Relaxed point defects in MgInPSe (R3m)

Each is one defect in a periodic cell, named by the atoms that it adds and removes. Nearby atoms may have rearranged, and its site needn't be the most stable one. Unless it was free, the lattice is the bulk crystal's, which may come from another functional.

Mg in place of one In atom (In22Mg24P23Se23, charge -1), relaxed in r2SCAN+rVV10:
92
Lattice="0 2.4109 13.7455 12.5272 -2.4109 6.8727 10.4393 10.8489 0" pbc="T T T"
P 4.173 -0.006 2.518
P 6.266 3.616 2.512
P 8.346 7.226 2.516
P 10.439 10.857 2.521
In 4.176 2.406 3.295
In 8.356 2.405 3.29
In 6.261 6.026 3.3
In 10.44 6.028 3.296
In 12.518 9.637 3.306
Se 10.441 -1.209 5.974
Se 4.168 2.405 5.97
Se 8.351 2.405 5.973
Se 12.528 2.407 5.972
Se 6.262 6.022 5.98
Se 10.438 6.03 5.973
Se 14.613 6.023 5.984
Se 8.35 9.638 5.967
Se 12.522 9.642 5.972
Se 16.702 9.639 5.973
Mg 2.085 1.2 6.912
Mg 6.259 1.203 6.867
Mg 10.442 1.194 6.861
Mg 14.615 1.196 6.862
Mg 4.174 4.815 6.869
Mg 8.354 4.817 6.868
Mg 12.521 4.817 6.865
Mg 16.707 4.82 6.861
Mg 10.435 8.438 6.908
Mg 14.607 8.44 6.872
Mg 18.797 8.428 6.858
P 2.041 1.176 9.408
P 6.271 1.192 9.389
P 10.445 1.204 9.387
P 14.618 1.204 9.387
P 4.173 4.83 9.39
P 8.343 4.821 9.39
P 12.535 4.822 9.387
P 16.705 4.822 9.385
P 14.613 8.439 9.392
P 18.792 8.431 9.384
P 10.443 8.492 9.405
In 2.095 3.567 10.143
In 8.393 7.252 10.14
In 12.483 7.251 10.144
In 14.577 10.874 10.145
In 8.355 -0.008 10.17
In 12.528 -0.001 10.183
In 6.256 3.608 10.157
In 10.437 3.62 10.156
In 14.613 3.616 10.163
In 16.69 7.238 10.163
In 20.879 7.227 10.174
Mg 10.443 10.845 10.299
Se 8.365 -0.009 12.845
Se 12.529 -0.005 12.848
Se 2.087 3.616 12.847
Se 6.261 3.611 12.845
Se 10.437 3.614 12.842
Se 14.614 3.611 12.845
Se 8.345 7.229 12.844
Se 12.531 7.232 12.847
Se 16.702 7.23 12.847
Se 14.622 10.844 12.848
Se 10.445 10.847 12.884
Mg 4.168 2.405 13.736
Mg 8.35 2.403 13.736
Mg 12.524 2.403 13.741
Mg 6.266 6.025 13.732
Mg 10.439 6.034 13.728
Mg 14.61 6.026 13.733
Mg 18.792 6.028 13.743
Mg 8.37 9.65 13.734
Mg 16.707 9.645 13.738
Mg 12.518 9.652 13.741
Mg 10.441 13.24 13.739
Mg 20.886 9.632 13.783
P 8.356 2.411 16.26
P 12.533 2.404 16.261
P 10.443 6.029 16.254
P 14.614 6.022 16.259
P 18.793 6.028 16.264
P 12.539 9.637 16.269
P 16.705 9.631 16.262
P 20.933 9.617 16.28
In 6.266 1.195 17.033
In 10.438 1.155 17.015
In 12.525 4.804 17.032
In 16.711 4.826 17.034
In 14.62 8.43 17.048
In 18.834 8.461 17.015
Se 16.7 4.818 19.721
Se 18.79 8.429 19.718
